Relaxed structures: P-421c Pd4S(110) on Fm-3m TiN(100)

2 cells of Pd4S(110) on 9 of TiN(100), with [1-1-1] along [011]; the film is strained by +4.0% and −4.7% in the plane and +0.7% along its normal. The learned potential PET-MAD placed the film on the substrate, for up to three pairs of terminations. DFT then relaxed up to 6 Å on each side of the interface, with the rest of the substrate held and the rest of the film rigid, and the same atoms of each slab alone.

The interface (54 N, 64 Pd, 16 S and 54 Ti atoms), relaxed in r2SCAN+rVV10:
188
Lattice="-8.9787 0 0 -2.9929 -8.9787 0 0 0 40.32" pbc="T T F"
N -8.977 -5.986 7.227
N -5.984 -5.986 7.227
N -2.992 -5.986 7.227
N -8.977 -2.993 7.227
N -5.984 -2.993 7.227
N -2.992 -2.993 7.227
N -8.977 0 7.227
N -5.984 0 7.227
N -2.991 0 7.227
Ti -10.475 -7.485 7.41
Ti -7.482 -7.485 7.41
Ti -4.489 -7.485 7.41
Ti -7.482 -4.492 7.41
Ti -4.489 -4.492 7.41
Ti -1.496 -4.492 7.41
Ti -7.482 -1.499 7.41
Ti -4.489 -1.499 7.41
Ti -1.496 -1.499 7.41
N -10.475 -7.484 9.39
N -7.482 -7.484 9.39
N -4.49 -7.484 9.39
Ti -8.981 -5.988 9.411
Ti -5.988 -5.988 9.411
Ti -2.995 -5.988 9.411
N -7.482 -4.491 9.39
N -4.49 -4.491 9.39
N -1.497 -4.491 9.39
Ti -8.981 -2.995 9.411
Ti -5.988 -2.995 9.411
Ti -2.995 -2.995 9.411
N -7.483 -1.498 9.39
N -4.49 -1.498 9.39
N -1.497 -1.498 9.39
Ti -5.988 -0.002 9.411
Ti -2.995 -0.002 9.411
Ti -0.002 -0.002 9.411
Ti -10.478 -7.482 11.491
Ti -7.485 -7.482 11.491
Ti -4.492 -7.482 11.491
N -8.979 -5.987 11.52
N -5.986 -5.987 11.52
N -2.993 -5.987 11.52
Ti -7.485 -4.49 11.491
Ti -4.492 -4.49 11.491
Ti -1.499 -4.49 11.491
N -8.979 -2.994 11.52
N -5.986 -2.994 11.52
N -2.993 -2.994 11.52
Ti -7.485 -1.497 11.491
Ti -4.492 -1.497 11.491
Ti -1.499 -1.497 11.491
N -5.986 -0.001 11.52
N -2.993 -0.001 11.52
N -0.001 -0.001 11.52
Ti -5.975 -8.967 13.623
N -10.476 -7.48 13.605
N -7.487 -7.485 13.612
N -4.494 -7.484 13.587
Ti -8.974 -5.971 13.632
Ti -5.987 -5.986 13.639
Ti -3.006 -6 13.633
N -7.487 -4.489 13.594
N -4.492 -4.488 13.597
N -1.499 -4.489 13.587
Ti -8.974 -2.978 13.634
Ti -5.999 -3.004 13.641
Ti -2.995 -2.994 13.639
N -7.484 -1.492 13.594
N -4.493 -1.494 13.608
N -1.502 -1.494 13.593
Ti -6 -0.004 13.632
Ti -0.007 0 13.65
Ti -10.449 -7.472 15.711
Ti -7.497 -7.506 15.733
Ti -4.509 -7.491 15.702
N -3.002 -5.982 15.743
Ti -7.499 -4.503 15.7
Ti -4.494 -4.474 15.69
Ti -1.501 -4.478 15.696
Ti -7.474 -1.488 15.71
Ti -4.492 -1.466 15.717
Ti -1.507 -1.499 15.706
N -5.984 -8.977 15.778
N -2.992 -8.973 15.777
N -8.982 -5.98 15.774
N -5.991 -5.985 15.777
N -8.98 -2.985 15.766
N -5.994 -2.994 15.767
N -3.002 -2.99 15.753
N -5.995 0 15.792
N -10.472 -7.467 17.824
N -7.489 -7.504 17.784
N -4.487 -7.473 17.807
Ti -5.961 -5.981 17.829
Ti -3.04 -5.993 17.765
N -7.482 -4.479 17.845
N -1.502 -4.476 17.752
Ti -8.953 -2.956 17.822
Ti -6.052 -3.039 17.805
Ti -3.017 -2.999 17.781
N -7.497 -1.506 17.83
N -4.476 -1.493 17.791
N -1.489 -1.478 17.814
Ti -0.013 0 17.814
Ti -5.923 -8.96 17.93
Ti -8.993 -5.915 17.85
N -4.504 -4.495 17.856
Ti -6.008 -0.035 17.912
Pd -7.5 -7.327 19.85
Pd -10.688 -6.748 19.841
Pd -4.716 -1.946 19.822
Pd -3.752 -4.729 20.003
Pd -1.59 -3.001 19.974
Pd -8.617 -4.838 20.302
Pd -2.63 -0.275 20.428
Pd -6.636 -0.112 20.449
Pd -5.186 -6.726 21.33
Pd -6.079 -4.077 21.292
Pd -8.172 -2.292 21.315
Pd -3.133 -8.581 21.362
S -2.931 -6.21 21.797
S -7.349 -6.158 21.866
S -5.851 -1.842 21.875
S -1.316 -1.663 21.884
Pd -3.493 -2.502 22.246
Pd -9.483 -6.928 22.318
Pd -1.577 -4.408 22.345
Pd -7.561 -8.875 22.353
Pd -7.958 -4.412 23.343
Pd -4.984 -8.9 23.361
Pd -4.336 -4.992 23.35
Pd -7.314 -0.528 23.352
Pd -2.77 -7.188 23.978
Pd -6.539 -6.722 23.983
Pd -5.756 -2.696 24.027
Pd -9.527 -2.224 23.986
Pd -9.103 -6.458 25
Pd -3.117 -1.969 25
Pd -2.116 -4.587 25.069
Pd -5.109 -0.098 25.069
S -10.35 -8.438 25.482
S -5.858 -8.435 25.505
S -8.851 -3.946 25.505
S -4.365 -3.948 25.482
Pd -6.61 -4.583 25.92
Pd -0.624 -0.093 25.92
Pd -4.614 -6.45 25.986
Pd -7.607 -1.96 25.986
Pd -7.302 -7.197 27.005
Pd -11.007 -6.716 27.007
Pd -1.316 -2.708 27.005
Pd -5.021 -2.227 27.007
Pd -9.504 -8.956 27.637
Pd -8.806 -4.958 27.636
Pd -3.518 -4.466 27.637
Pd -2.82 -0.468 27.636
Pd -3.116 -8.693 28.655
Pd -5.116 -6.84 28.731
Pd -6.108 -4.203 28.655
Pd -8.109 -2.35 28.731
S -7.341 -6.156 29.123
S -2.854 -6.2 29.146
S -5.847 -1.71 29.146
S -1.355 -1.667 29.123
Pd -7.61 -8.749 29.637
Pd -9.552 -6.847 29.574
Pd -1.624 -4.259 29.637
Pd -3.566 -2.358 29.574
Pd -4.265 -4.955 30.634
Pd -7.258 -0.466 30.634
Pd -8.049 -4.502 30.657
Pd -2.064 -0.012 30.657
Pd -2.743 -7.191 31.258
Pd -6.602 -6.769 31.278
Pd -5.736 -2.702 31.258
Pd -9.594 -2.279 31.278
Pd -9.18 -6.417 32.443
Pd -2.158 -4.52 32.449
Pd -3.194 -1.928 32.443
Pd -5.15 -0.03 32.449
S -10.38 -8.474 32.783
S -5.889 -8.455 32.804
S -8.882 -3.965 32.804
S -4.394 -3.984 32.783
Pd -4.598 -6.375 33.114
Pd -6.659 -4.551 33.092
Pd -7.591 -1.886 33.114
Pd -0.673 -0.061 33.092

The strained slab of P-421c Pd4S(110) alone (64 Pd and 16 S atoms), relaxed in r2SCAN+rVV10:
80
Lattice="-8.9787 0 0 -2.9929 -8.9787 0 0 0 26.88" pbc="T T F"
Pd -7.682 -7.447 6.919
Pd -10.54 -6.561 6.92
Pd -1.696 -2.958 6.919
Pd -4.554 -2.072 6.92
Pd -8.589 -4.762 7.176
Pd -3.676 -4.665 7.211
Pd -2.604 -0.273 7.176
Pd -6.669 -0.175 7.211
Pd -3.088 -8.525 8.185
Pd -5.3 -6.772 8.201
Pd -6.081 -4.036 8.185
Pd -8.293 -2.283 8.201
S -3.068 -6.272 8.641
S -6.061 -1.783 8.641
S -7.396 -5.97 8.651
S -1.41 -1.481 8.651
Pd -10.47 -4.726 9.248
Pd -4.484 -0.237 9.248
Pd -9.237 -7.174 9.292
Pd -3.251 -2.685 9.292
Pd -4.963 -8.803 10.227
Pd -4.423 -5.005 10.244
Pd -7.956 -4.314 10.227
Pd -7.416 -0.515 10.244
Pd -2.744 -7.09 10.821
Pd -6.641 -6.688 10.808
Pd -5.737 -2.601 10.821
Pd -9.634 -2.199 10.808
Pd -8.162 -8.963 11.932
Pd -9.163 -6.344 11.864
Pd -2.176 -4.473 11.932
Pd -3.177 -1.855 11.864
S -10.41 -8.324 12.345
S -4.425 -3.834 12.345
S -5.918 -8.321 12.368
S -8.911 -3.832 12.368
Pd -3.677 -8.958 12.784
Pd -4.674 -6.336 12.85
Pd -6.67 -4.469 12.784
Pd -7.667 -1.846 12.85
Pd -7.362 -7.083 13.869
Pd -11.067 -6.602 13.87
Pd -1.376 -2.594 13.869
Pd -5.081 -2.113 13.87
Pd -9.564 -8.842 14.501
Pd -8.866 -4.844 14.5
Pd -3.578 -4.352 14.501
Pd -2.88 -0.354 14.5
Pd -3.176 -8.579 15.519
Pd -6.168 -4.09 15.519
Pd -5.176 -6.726 15.595
Pd -8.169 -2.237 15.595
S -2.914 -6.086 16.009
S -7.401 -6.043 15.986
S -5.907 -1.597 16.009
S -1.415 -1.553 15.986
Pd -9.612 -6.733 16.438
Pd -3.626 -2.244 16.438
Pd -7.67 -8.635 16.5
Pd -1.684 -4.145 16.5
Pd -5.117 -8.877 17.521
Pd -4.325 -4.841 17.498
Pd -8.109 -4.388 17.521
Pd -7.318 -0.352 17.498
Pd -2.803 -7.078 18.122
Pd -6.662 -6.655 18.142
Pd -5.796 -2.588 18.122
Pd -9.655 -2.165 18.142
Pd -8.203 -8.895 19.313
Pd -9.24 -6.303 19.306
Pd -2.218 -4.406 19.313
Pd -3.254 -1.814 19.306
S -10.44 -8.36 19.646
S -4.454 -3.871 19.646
S -5.949 -8.341 19.668
S -8.942 -3.851 19.668
Pd -3.726 -8.926 19.956
Pd -4.659 -6.261 19.978
Pd -6.719 -4.437 19.956
Pd -7.651 -1.772 19.978

The interface (54 N, 64 Pd, 16 S and 54 Ti atoms), relaxed in r2SCAN+rVV10:
188
Lattice="-8.9787 0 0 -2.9929 -8.9787 0 0 0 40.32" pbc="T T F"
N -8.977 -5.986 7.154
N -5.984 -5.986 7.154
N -2.992 -5.986 7.154
N -8.977 -2.993 7.154
N -5.984 -2.993 7.154
N -2.992 -2.993 7.154
N -8.977 0 7.154
N -5.984 0 7.154
N -2.991 0 7.154
Ti -10.475 -7.485 7.337
Ti -7.482 -7.485 7.337
Ti -4.489 -7.485 7.337
Ti -7.482 -4.492 7.337
Ti -4.489 -4.492 7.337
Ti -1.496 -4.492 7.337
Ti -7.482 -1.499 7.337
Ti -4.489 -1.499 7.337
Ti -1.496 -1.499 7.337
N -10.475 -7.484 9.318
N -7.482 -7.484 9.318
N -4.49 -7.484 9.318
Ti -8.981 -5.988 9.338
Ti -5.988 -5.988 9.338
Ti -2.995 -5.988 9.338
N -7.482 -4.491 9.318
N -4.49 -4.491 9.318
N -1.497 -4.491 9.318
Ti -8.981 -2.995 9.338
Ti -5.988 -2.995 9.338
Ti -2.995 -2.995 9.338
N -7.483 -1.498 9.318
N -4.49 -1.498 9.318
N -1.497 -1.498 9.318
Ti -5.988 -0.002 9.338
Ti -2.995 -0.002 9.338
Ti -0.002 -0.002 9.338
Ti -10.478 -7.482 11.418
Ti -7.485 -7.482 11.418
Ti -4.492 -7.482 11.418
N -8.979 -5.987 11.447
N -5.986 -5.987 11.447
N -2.993 -5.987 11.447
Ti -7.485 -4.49 11.418
Ti -4.492 -4.49 11.418
Ti -1.499 -4.49 11.418
N -8.979 -2.994 11.447
N -5.986 -2.994 11.447
N -2.993 -2.994 11.447
Ti -7.485 -1.497 11.418
Ti -4.492 -1.497 11.418
Ti -1.499 -1.497 11.418
N -5.986 -0.001 11.447
N -2.993 -0.001 11.447
N -0.001 -0.001 11.447
N -10.479 -7.48 13.522
N -7.487 -7.482 13.519
N -4.495 -7.483 13.519
N -7.488 -4.487 13.516
N -4.491 -4.486 13.52
N -1.501 -4.487 13.537
N -7.487 -1.497 13.528
N -4.492 -1.495 13.526
N -1.501 -1.497 13.544
Ti -2.991 -8.971 13.568
Ti -8.986 -5.988 13.566
Ti -5.985 -5.98 13.566
Ti -3.003 -5.985 13.565
Ti -8.978 -2.985 13.565
Ti -5.988 -2.991 13.576
Ti -3.005 -2.996 13.557
Ti -5.994 -0.004 13.569
Ti -2.997 -0.001 13.571
Ti -10.485 -7.48 15.648
Ti -7.496 -7.49 15.629
Ti -4.485 -7.487 15.64
Ti -7.5 -4.481 15.635
Ti -4.481 -4.479 15.647
N -5.994 -8.978 15.687
N -3 -8.977 15.708
N -8.986 -5.982 15.682
N -5.993 -5.98 15.694
N -3.002 -5.984 15.699
Ti -1.514 -4.465 15.654
N -8.98 -2.987 15.707
N -5.992 -2.987 15.7
N -3.002 -2.987 15.712
Ti -7.492 -1.48 15.658
Ti -4.491 -1.498 15.657
Ti -1.505 -1.516 15.661
N -5.993 -0.002 15.71
Ti -5.998 -8.943 17.722
N -10.497 -7.455 17.721
N -7.49 -7.468 17.701
N -4.506 -7.483 17.721
Ti -8.995 -6.017 17.728
Ti -6.004 -5.951 17.733
N -7.483 -4.487 17.668
N -4.5 -4.5 17.697
N -1.505 -4.497 17.742
N -4.505 -1.505 17.746
Ti -11.961 -8.961 17.79
Ti -3.033 -5.999 17.783
Ti -8.92 -2.995 17.803
Ti -5.985 -2.995 17.759
N -7.492 -1.481 17.761
N -1.492 -1.494 17.756
Ti -5.997 -0.017 17.812
Ti -3.032 -2.988 17.877
Pd -10.341 -4.248 19.901
Pd -1.864 -1.313 19.851
Pd -7.037 -8.473 20.133
Pd -8.065 -5.851 20.15
S -8.037 -3.386 20.339
S -3.581 -3.43 20.32
S -9.343 -8.098 20.395
Pd -5.804 -4.086 20.522
Pd -11.634 -8.54 20.604
S -4.848 -7.877 20.632
Pd -3.68 -5.881 20.551
Pd -6.63 -1.47 20.769
Pd -3.973 -1.712 21.807
Pd -10.105 -6.307 21.88
Pd -9.3 -2.249 21.909
Pd -6.273 -6.671 22.032
Pd -2.52 -3.977 22.459
Pd -4.793 -8.971 22.606
Pd -8.514 -8.475 22.57
Pd -7.776 -4.428 22.568
Pd -11.133 -8.238 23.519
Pd -5.087 -3.675 23.491
Pd -4.06 -6.279 23.592
Pd -7.088 -1.829 23.58
S -10.837 -5.636 24.015
S -4.855 -1.206 24.03
S -6.349 -5.609 24.078
S -9.345 -1.238 24.067
Pd -8.611 -6.299 24.455
Pd -9.614 -3.68 24.541
Pd -2.635 -1.843 24.461
Pd -6.624 -8.181 24.575
Pd -9.294 -8.893 25.541
Pd -4.021 -8.412 25.542
Pd -3.308 -4.404 25.541
Pd -7.014 -3.923 25.542
Pd -10.798 -6.654 26.172
Pd -5.511 -6.162 26.173
Pd -4.812 -2.164 26.172
Pd -8.503 -1.673 26.173
Pd -8.103 -5.91 27.193
Pd -2.117 -1.42 27.193
Pd -7.101 -8.528 27.262
Pd -10.094 -4.038 27.262
S -9.35 -7.889 27.675
S -4.858 -7.887 27.698
S -7.851 -3.397 27.698
S -3.364 -3.4 27.675
Pd -11.595 -8.524 28.113
Pd -5.61 -4.034 28.113
Pd -3.614 -5.901 28.179
Pd -6.607 -1.412 28.179
Pd -6.151 -6.657 29.238
Pd -9.144 -2.168 29.238
Pd -10.078 -6.307 29.264
Pd -4.092 -1.818 29.264
Pd -8.352 -8.377 29.8
Pd -7.872 -4.584 29.772
Pd -2.366 -3.888 29.8
Pd -1.886 -0.095 29.772
Pd -3.641 -6.766 30.735
Pd -6.633 -2.276 30.735
Pd -10.882 -8.813 30.75
Pd -4.896 -4.324 30.75
S -6.462 -5.859 31.412
S -10.799 -5.537 31.413
S -0.476 -1.37 31.412
S -4.814 -1.048 31.413
Pd -8.69 -6.33 31.837
Pd -2.704 -1.841 31.837
Pd -6.515 -8.111 31.885
Pd -9.508 -3.622 31.885
Pd -9.077 -8.815 32.834
Pd -4.052 -8.703 32.795
Pd -3.091 -4.326 32.834
Pd -7.045 -4.214 32.795
Pd -11.075 -6.986 33.141
Pd -4.955 -6.168 33.114
Pd -5.089 -2.497 33.141
Pd -7.948 -1.679 33.114

The strained slab of P-421c Pd4S(110) alone (64 Pd and 16 S atoms), relaxed in r2SCAN+rVV10:
80
Lattice="-8.9787 0 0 -2.9929 -8.9787 0 0 0 26.88" pbc="T T F"
Pd -7.204 -8.515 6.915
Pd -8.089 -5.812 6.918
Pd -10.197 -4.026 6.915
Pd -2.103 -1.323 6.918
S -9.428 -7.926 7.205
S -4.927 -7.926 7.22
S -7.92 -3.437 7.22
S -3.442 -3.436 7.205
Pd -11.679 -8.491 7.621
Pd -5.693 -4.002 7.621
Pd -3.72 -5.88 7.652
Pd -6.713 -1.39 7.652
Pd -10.1 -6.215 8.721
Pd -4.114 -1.726 8.721
Pd -6.273 -6.687 8.759
Pd -9.266 -2.197 8.758
Pd -4.83 -8.933 9.386
Pd -8.556 -8.41 9.364
Pd -7.823 -4.443 9.386
Pd -2.57 -3.921 9.364
Pd -11.13 -8.197 10.381
Pd -5.144 -3.708 10.381
Pd -4.116 -6.308 10.452
Pd -7.109 -1.819 10.452
S -6.386 -5.676 10.872
S -1.899 -5.65 10.869
S -4.892 -1.161 10.869
S -0.4 -1.187 10.872
Pd -8.651 -6.29 11.3
Pd -2.665 -1.801 11.3
Pd -6.651 -8.147 11.363
Pd -9.644 -3.657 11.363
Pd -9.329 -8.891 12.374
Pd -4.056 -8.41 12.375
Pd -3.343 -4.402 12.374
Pd -7.049 -3.921 12.375
Pd -10.833 -6.652 13.004
Pd -5.545 -6.16 13.006
Pd -4.847 -2.162 13.004
Pd -8.538 -1.671 13.006
Pd -8.138 -5.907 14.026
Pd -2.152 -1.418 14.026
Pd -7.136 -8.526 14.094
Pd -10.129 -4.036 14.094
S -9.385 -7.887 14.507
S -4.893 -7.885 14.53
S -7.886 -3.395 14.53
S -3.399 -3.398 14.507
Pd -11.63 -8.522 14.946
Pd -5.645 -4.032 14.946
Pd -3.649 -5.899 15.012
Pd -6.642 -1.41 15.012
Pd -6.186 -6.655 16.071
Pd -10.113 -6.305 16.097
Pd -9.179 -2.166 16.071
Pd -4.127 -1.815 16.097
Pd -8.387 -8.375 16.633
Pd -7.907 -4.582 16.604
Pd -2.401 -3.886 16.633
Pd -1.921 -0.092 16.604
Pd -10.917 -8.811 17.583
Pd -3.676 -6.763 17.568
Pd -4.931 -4.322 17.583
Pd -6.668 -2.274 17.568
S -6.497 -5.857 18.245
S -1.856 -5.535 18.246
S -0.511 -1.368 18.245
S -4.849 -1.046 18.246
Pd -6.55 -8.109 18.718
Pd -8.725 -6.328 18.669
Pd -9.543 -3.62 18.718
Pd -2.739 -1.839 18.669
Pd -4.087 -8.701 19.628
Pd -7.08 -4.212 19.628
Pd -9.112 -8.813 19.667
Pd -3.126 -4.324 19.667
Pd -4.99 -6.166 19.947
Pd -7.983 -1.676 19.947
Pd -11.11 -6.984 19.974
Pd -5.124 -2.495 19.974
